Relaxed surfaces of TaWCN (Pmm2)

Miller indices refer to the conventional cell with roughly a = 2.9 Å, b = 2.9 Å, c = 5.1 Å. A slab's termination, or an adsorbate's site, needn't be the most stable one. Unless it was free, the lattice is the bulk crystal's, which may come from another functional.

A (001) slab (3 C, 3 N, 3 Ta and 3 W atoms), relaxed in r2SCAN with the first 4 atoms held:
12
Lattice="2.8551 0 0 0 2.9327 0 0 0 28.4171" pbc="T T F"
W 0 1.466 12.519
C 1.428 0 13.342
Ta 0 0 15.046
N 1.428 1.466 15.898
W 0 1.466 7.48
C 1.428 0 8.251
Ta 0 0 9.966
N 1.428 1.466 10.828
W 0 1.466 17.603
C 1.428 0 18.422
Ta 0 0 20.2
N 1.428 1.466 20.807

A (103) slab (8 C, 8 N, 8 Ta and 8 W atoms), relaxed in r2SCAN with the first 12 atoms held:
32
Lattice="2.8551 0 0 0 10.1541 0 0 0 26.6312" pbc="T T F"
C 1.428 8.474 11.842
W 0 0.002 11.861
N 1.428 3.387 11.861
Ta 0 5.082 11.855
C 1.428 0.861 13.306
W 0 2.543 13.325
N 1.428 5.928 13.325
Ta 0 7.624 13.319
Ta 0 0.011 14.783
C 1.428 3.403 14.771
W 0 5.084 14.79
N 1.428 8.469 14.789
C 1.428 1.04 7.645
W 0 2.461 7.599
Ta 0 10.085 8.909
C 1.428 3.429 8.98
W 0 5.013 8.981
N 1.428 8.519 9.061
C 1.428 5.951 10.341
N 1.428 0.826 10.395
Ta 0 2.529 10.415
W 0 7.653 10.36
C 1.428 5.932 16.234
W 0 7.601 16.215
N 1.428 0.857 16.313
Ta 0 2.609 16.296
N 1.428 3.495 17.58
Ta 0 5.079 17.745
C 1.428 8.456 17.654
W 0 10.024 17.69
N 1.428 6.074 19.044
Ta 0 7.592 19.048

A (101) slab (6 C, 6 N, 6 Ta and 6 W atoms), relaxed in r2SCAN with the first 8 atoms held:
24
Lattice="2.8551 0 0 0 5.8564 0 0 0 28.4498" pbc="T T F"
N 1.428 1.466 12.538
C 1.428 4.413 12.527
W 0 0.003 13.384
Ta 0 2.938 13.38
C 1.428 0.025 15.066
N 1.428 2.935 15.076
W 0 1.472 15.923
Ta 0 4.406 15.919
N 1.428 4.376 7.607
C 1.428 1.517 7.709
Ta 0 5.826 8.246
W 0 2.953 8.294
N 1.428 0 9.986
C 1.428 2.941 10.006
Ta 0 1.466 10.841
W 0 4.394 10.838
C 1.428 1.491 17.606
N 1.428 4.402 17.619
W 0 2.931 18.433
Ta 0 0.023 18.495
C 1.428 2.953 20.114
N 1.428 0.031 20.186
W 0 4.321 20.923
Ta 0 1.57 21.016

A (102) slab (7 C, 7 N, 7 Ta and 7 W atoms), relaxed in r2SCAN with the first 10 atoms held:
28
Lattice="2.8551 0 0 0 7.7525 0 0 0 27.6954" pbc="T T F"
W 0 7.2 11.622
N 1.428 2.772 12.26
Ta 0 4.438 12.575
C 1.428 0.019 13.203
W 0 1.666 13.539
N 1.428 4.991 14.178
Ta 0 6.657 14.492
C 1.428 2.238 15.121
W 0 3.885 15.457
N 1.428 7.21 16.096
C 1.428 1.216 7.67
W 0 2.628 7.861
N 1.428 6.101 8.568
Ta 0 7.674 8.721
C 1.428 3.372 9.372
W 0 5.02 9.696
N 1.428 0.543 10.337
Ta 0 2.226 10.654
C 1.428 5.547 11.295
Ta 0 1.139 16.435
C 1.428 4.447 17.034
W 0 6.091 17.338
N 1.428 1.69 18.076
Ta 0 3.392 18.396
C 1.428 6.674 18.91
W 0 0.453 19.241
N 1.428 4.084 19.834
Ta 0 5.595 20.143
